Relaxed structures from a DFT study of gaseous MoMe; name: methylmolybdenum

They can include metastable forms and fragments. An ion may have rearranged or come apart. Learned potentials proposed many of the starting structures.

The neutral form of MoMe (1 C, 3 H and 1 Mo atoms, sextet), relaxed in ωB97X-D3(BJ):
5
pbc="F F F"
Mo -0.778 0.507 -1.701
C 0.076 -0.049 0.166
H 0.169 -1.14 0.247
H 1.077 0.383 0.286
H -0.544 0.299 1.002

The cation of MoMe (1 C, 3 H and 1 Mo atoms, charge +1, quintet), relaxed in ωB97X-D3(BJ):
5
pbc="F F F"
Mo -0.745 0.49 -1.656
C 0.075 -0.049 0.167
H 0.163 -1.141 0.228
H 1.072 0.396 0.276
H -0.565 0.304 0.985

The anion of MoMe (1 C, 3 H and 1 Mo atoms, charge -1, quintet), relaxed in ωB97X-D3(BJ):
5
pbc="F F F"
Mo -0.778 0.512 -1.729
C 0.076 -0.05 0.169
H 0.175 -1.144 0.254
H 1.078 0.387 0.3
H -0.551 0.295 1.006
